Relaxed surfaces of BaPtSb (P-6m2)

Miller indices refer to the conventional cell with roughly a = 4.6 Å, c = 4.9 Å. A slab's termination, or an adsorbate's site, needn't be the most stable one. Unless it was free, the lattice is the bulk crystal's, which may come from another functional.

A (10-11) slab (5 Ba, 5 Pt and 5 Sb atoms), relaxed in r2SCAN with the first 3 atoms held:
15
Lattice="4.5696 0 0 2.2848 6.3386 0 0 0 29.1959" pbc="T T F"
Pt 4.57 2.508 14.083
Ba 2.285 5.265 14.598
Sb 2.285 1.684 15.113
Pt 2.285 1.239 8.415
Ba 4.57 3.76 8.502
Sb 4.57 0.15 8.741
Pt 2.285 4.973 10.881
Ba 2.285 1.386 11.549
Sb 4.57 4.184 12.033
Pt 2.285 0.058 17.187
Ba 4.57 2.808 17.663
Sb 2.285 5.569 18.241
Pt 2.285 3.908 20.303
Ba 2.285 0.305 20.776
Sb 4.57 3.076 21.225

A (11-22) slab (9 Ba, 9 Pt and 9 Sb atoms), relaxed in r2SCAN:
27
Lattice="6.7379 0 0 0 7.9148 0 0 0 29.2324" pbc="T T F"
Sb 2.067 2.614 7.872
Ba 5.412 3.906 7.979
Pt 1.701 5.119 8.344
Pt 0.384 1.452 9.481
Sb 0.116 6.759 9.56
Ba 3.537 7.828 9.582
Pt 5.421 5.266 11.199
Sb 5.481 2.604 11.253
Ba 2.08 3.964 11.277
Pt 3.892 1.323 12.927
Sb 3.933 6.601 12.921
Ba 0.543 0.019 12.962
Sb 2.359 2.65 14.616
Ba 5.728 3.961 14.616
Pt 2.359 5.299 14.616
Ba 4.175 0.019 16.27
Pt 0.826 1.323 16.305
Sb 0.785 6.601 16.311
Sb 5.975 2.604 17.979
Ba 2.638 3.964 17.955
Pt 6.035 5.266 18.033
Sb 4.602 6.759 19.672
Ba 1.181 7.828 19.65
Pt 4.334 1.452 19.751
Pt 3.017 5.119 20.888
Ba 6.043 3.906 21.253
Sb 2.651 2.614 21.36

A (10-12) slab (14 Ba, 14 Pt and 14 Sb atoms), relaxed in r2SCAN with the first 16 atoms held:
42
Lattice="9.1392 0 0 0 9.336 0 0 0 30.4921" pbc="T T F"
Pt 0 6.176 12.797
Pt 4.57 6.176 12.797
Sb 2.285 5.057 13.497
Sb 6.854 5.057 13.497
Ba 2.285 8.607 14.197
Ba 6.854 8.607 14.197
Pt 2.285 2.821 14.896
Pt 6.854 2.821 14.896
Sb 0 1.703 15.596
Sb 4.57 1.703 15.596
Ba 0 5.252 16.295
Ba 4.57 5.252 16.295
Pt 0 8.802 16.995
Pt 4.57 8.802 16.995
Sb 2.285 7.684 17.695
Sb 6.854 7.684 17.695
Ba 9.138 0.345 8.153
Pt 0 3.419 8.93
Sb 2.369 2.465 9.194
Sb 6.77 2.466 9.201
Pt 4.569 3.707 9.257
Ba 2.323 5.955 10.15
Ba 6.815 5.957 10.15
Pt 2.27 0.244 10.581
Pt 6.868 0.24 10.579
Sb 0.001 8.393 11.349
Sb 4.568 8.441 11.326
Ba -0.001 2.601 12.113
Ba 4.57 2.584 12.165
Ba 2.285 1.923 18.348
Ba 6.854 1.928 18.354
Pt 6.853 5.469 19.062
Pt 2.285 5.48 19.271
Sb 4.632 4.32 19.862
Sb 9.075 4.321 19.861
Ba 4.627 7.883 20.362
Ba 9.081 7.883 20.362
Pt 0.095 1.998 21.154
Pt 4.473 1.996 21.155
Sb 2.284 0.669 21.747
Sb 6.854 1.376 21.915
Ba 2.284 4.005 22.397

A (0001) slab (6 Ba, 6 Pt and 6 Sb atoms), relaxed in r2SCAN:
18
Lattice="4.5696 0 0 0 7.9148 0 0 0 30.6545" pbc="T T F"
Ba 0 0.147 8.4
Sb 0 5.18 10.127
Pt 2.285 6.618 10.241
Pt 0 2.617 10.534
Sb 2.285 1.35 10.576
Ba 2.285 4.003 12.832
Ba 0 7.833 12.893
Sb 2.285 1.297 15.284
Pt 0 2.616 15.335
Pt 2.285 6.573 15.319
Sb 0 5.254 15.371
Ba 0 0.046 17.823
Ba 2.285 3.875 17.762
Sb 0 5.307 20.079
Pt 2.285 6.575 20.121
Pt 0 2.66 20.413
Sb 2.285 1.223 20.527
Ba 2.285 4.104 22.254
